Relaxed crystal structures

TlUVO6 (P21/c), relaxed in r2SCAN:
{"group": "P2_1/c", "cell": {"a": 6.903, "b": 8.367, "c": 10.491, "beta": 104.25}, "sites": [["U", "4e", 0.9849, 0.0225, 0.1799], ["V", "4e", 0.1159, 0.3534, 0.0545], ["Tl", "4e", 0.4645, 0.714, 0.147], ["O", "4e", 0.0431, 0.156, 0.9951], ["O", "4e", 0.0938, 0.2916, 0.2168], ["O", "4e", 0.0387, 0.5613, 0.1056], ["O", "4e", 0.2471, 0.9714, 0.2336], ["O", "4e", 0.7238, 0.0746, 0.1278], ["O", "4e", 0.3499, 0.3736, 0.0599]]}

UO3 (Pm-3m), relaxed in r2SCAN:
{"group": "Pm-3m", "cell": {"a": 4.14}, "sites": [["U", "1a", 0, 0, 0], ["O", "3d", 0.5, 0, 0]]}

HgUO4 (R-3m), relaxed in r2SCAN:
{"group": "R-3m", "cell": {"a": 3.817, "c": 18.633}, "sites": [["U", "3a", 0, 0, 0], ["Hg", "3b", 0, 0, 0.5], ["O", "6c", 0, 0, 0.1093], ["O", "6c", 0, 0, 0.359]]}

HgUO4 (P21/c), relaxed in r2SCAN:
{"group": "P2_1/c", "cell": {"a": 5.747, "b": 5.197, "c": 6.068, "beta": 97.29}, "sites": [["U", "2a", 0, 0, 0], ["Hg", "2d", 0.5, 0.5, 0], ["O", "4e", 0.1294, 0.2598, 0.2296], ["O", "4e", 0.3035, 0.8084, 0.0606]]}

Pb2U3O11 (Cm), relaxed in r2SCAN:
{"group": "Cm", "cell": {"a": 6.822, "b": 12.07, "c": 6.741, "beta": 111.07}, "sites": [["U", "2a", 0.641, 0, 0], ["U", "4b", 0.1822, 0.1755, 0.0147], ["Pb", "4b", 0.1879, 0.3359, 0.5235], ["O", "2a", 0.2635, 0, 1.0086], ["O", "4b", 0.8589, 0.1314, 0.9617], ["O", "4b", 0.0155, 0.3314, 0.0464], ["O", "2a", 0.7669, 0, 0.296], ["O", "2a", 0.5234, 0, 0.7051], ["O", "4b", 0.2857, 0.1824, 0.3193], ["O", "4b", 0.0861, 0.1879, 0.7087]]}

BaUO4 (Pbcm), relaxed in r2SCANh:
{"group": "Pbcm", "cell": {"a": 5.766, "b": 8.138, "c": 8.24}, "sites": [["U", "4a", 0, 0, 0], ["Ba", "4d", 0.4785, 0.1974, 0.25], ["O", "4c", 0.1503, 0.25, 0], ["O", "4d", 0.879, 0.0271, 0.25], ["O", "8e", 0.293, 0.9249, 0.0695]]}

CdUO4 (Cmmm), relaxed in r2SCANh:
{"group": "Cmmm", "cell": {"a": 7.029, "b": 6.848, "c": 3.521}, "sites": [["U", "2a", 0, 0, 0], ["Cd", "2c", 0.5, 0, 0.5], ["O", "4h", 0.1808, 0, 0.5], ["O", "4i", 0, 0.2811, 0]]}

ZnUO4 (Cmmm), relaxed in r2SCANh:
{"group": "Cmmm", "cell": {"a": 6.451, "b": 6.557, "c": 3.526}, "sites": [["Zn", "2a", 0, 0, 0], ["U", "2c", 0.5, 0, 0.5], ["O", "4g", 0.302, 0, 0], ["O", "4j", 0, 0.2086, 0.5]]}

ZnUO4 (Cmmm), relaxed in r2SCAN:
{"group": "Cmmm", "cell": {"a": 6.469, "b": 6.578, "c": 3.528}, "sites": [["Zn", "2a", 0, 0, 0], ["U", "2c", 0.5, 0, 0.5], ["O", "4g", 0.3026, 0, 0], ["O", "4j", 0, 0.2062, 0.5]]}

ZnUO4 (Imma), relaxed in r2SCAN:
{"group": "Imma", "cell": {"a": 6.558, "b": 7.009, "c": 6.464}, "sites": [["Zn", "4a", 0, 0, 0], ["U", "4e", 0, 0.25, 0.4718], ["O", "8h", 0, 0.0201, 0.6964], ["O", "8i", 0.2041, 0.25, 0.0271]]}

ZnUO4 (P21/c), relaxed in r2SCANh:
{"group": "P2_1/c", "cell": {"a": 5.639, "b": 4.988, "c": 6.163, "beta": 115}, "sites": [["U", "2a", 0, 0, 0], ["Zn", "2d", 0.5, 0, 0.5], ["O", "4e", 0.8383, 0.3129, 0.1471], ["O", "4e", 0.3232, 0.1873, 0.1214]]}

CdUO4 (P21/c), relaxed in r2SCANh:
{"group": "P2_1/c", "cell": {"a": 5.919, "b": 5.153, "c": 6.168, "beta": 112.01}, "sites": [["U", "2a", 0, 0, 0], ["Cd", "2d", 0.5, 0, 0.5], ["O", "4e", 0.8582, 0.2883, 0.17], ["O", "4e", 0.3087, 0.1753, 0.1137]]}

ZnUO4 (P21/c), relaxed in r2SCAN:
{"group": "P2_1/c", "cell": {"a": 5.657, "b": 4.987, "c": 6.161, "beta": 114.91}, "sites": [["U", "2a", 0, 0, 0], ["Zn", "2d", 0.5, 0, 0.5], ["O", "4e", 0.8387, 0.3117, 0.1467], ["O", "4e", 0.3255, 0.1898, 0.1238]]}

ZnUO4 (Pbcn), relaxed in r2SCAN:
{"group": "Pbcn", "cell": {"a": 4.865, "b": 11.748, "c": 5.246}, "sites": [["U", "4c", 0, 0.1721, 0.25], ["Zn", "4c", 0, 0.4401, 0.25], ["O", "8d", 0.2215, 0.3036, 0.0941], ["O", "8d", 0.2532, 0.0607, 0.0878]]}

ZnUO4 (P2/c), relaxed in r2SCAN:
{"group": "P2/c", "cell": {"a": 4.85, "b": 5.543, "c": 5.4, "beta": 88.9}, "sites": [["U", "2e", 0, 0.1984, 0.25], ["Zn", "2f", 0.5, 0.6736, 0.25], ["O", "4g", 0.2259, 0.9168, 0.4046], ["O", "4g", 0.2592, 0.4108, 0.4322]]}
